Relaxed structures from a DFT study of HCl adsorbed on Si0.5Ge0.5(100)-(2×1), with one H on each dimer atom

They can include metastable forms and reference structures, such as a clean host or a free molecule. Learned potentials proposed many of the starting structures, and made any amorphous part.

A slab (ClGe28H25Si28), relaxed in r2SCAN+rVV10 with the first 32 atoms held:
82
Lattice="11.0667 0 0 0 11.0667 0 0 0 28" pbc="T T F"
H 3.598 0.842 5.015
H 9.121 0.841 5.006
H 4.704 1.916 5.021
H 10.257 1.954 5.036
H 0.807 3.582 5.037
H 6.372 3.599 5.017
H 1.93 4.685 5.029
H 7.483 4.721 5.046
H 9.133 6.326 5.044
H 3.584 6.371 5
H 4.724 7.489 5.036
H 10.237 7.505 5.044
H 0.831 9.102 5.049
H 6.342 9.119 5.042
H 1.928 10.234 5.017
H 7.467 10.225 5.018
Ge 2.767 0 5.959
Ge 8.3 0 5.959
Si 0 2.767 5.959
Ge 5.533 2.767 5.959
Ge 2.767 5.533 5.959
Si 8.3 5.533 5.959
Si 0 8.3 5.959
Si 5.533 8.3 5.959
Si 1.383 1.383 7.343
Ge 6.917 1.383 7.343
Si 4.15 4.15 7.343
Ge 9.683 4.15 7.343
Si 1.383 6.917 7.343
Si 6.917 6.917 7.343
Ge 4.15 9.683 7.343
Ge 9.683 9.683 7.343
Si 2.724 2.809 8.675
Si 0.051 5.513 8.703
Ge 5.532 5.533 8.721
Ge 2.753 8.277 8.742
Si 8.259 8.303 8.688
Si 5.549 11.047 8.714
Ge 11.065 0.044 8.76
Ge 8.333 2.74 8.787
Ge 4.117 1.385 9.983
Ge 9.668 6.902 9.987
Si 1.369 4.131 10.137
Si 6.933 4.163 10.059
Si 1.394 9.699 10.056
Si 9.717 1.399 10.228
Ge 4.159 6.916 10.223
Ge 6.905 9.666 10.167
Ge 5.535 2.775 11.364
Si 8.281 5.543 11.353
Ge 11.058 8.319 11.368
Si 2.768 11.057 11.35
Si 0.039 2.766 11.579
Ge 2.726 5.495 11.627
Si 5.532 8.305 11.636
Ge 8.342 11.057 11.631
Si 1.46 1.288 12.816
Ge 9.636 4.242 12.848
Si 6.992 6.844 12.836
Si 4.077 9.774 12.831
Ge 6.829 1.432 12.926
Ge 1.288 6.989 12.949
Si 9.781 9.609 12.907
Ge 4.218 4.066 12.953
Si 4.998 0.448 14.104
Ge 3.261 2.161 14.149
Si 6.082 5.063 14.085
Si 10.515 6.054 14.141
Ge 8.795 7.788 14.117
Ge 2.264 8.89 14.129
Si 0.506 10.599 14.066
Ge 7.789 3.311 14.152
H 5.353 0.03 15.492
H 5.761 5.48 15.493
H 10.821 5.653 15.544
H 8.361 8.158 15.544
H 0.16 11.015 15.458
H 2.836 2.48 15.587
H 8.184 2.984 15.601
H 2.669 8.584 15.576
H 3.982 5.503 16.006
Cl 2.723 5.529 16.285
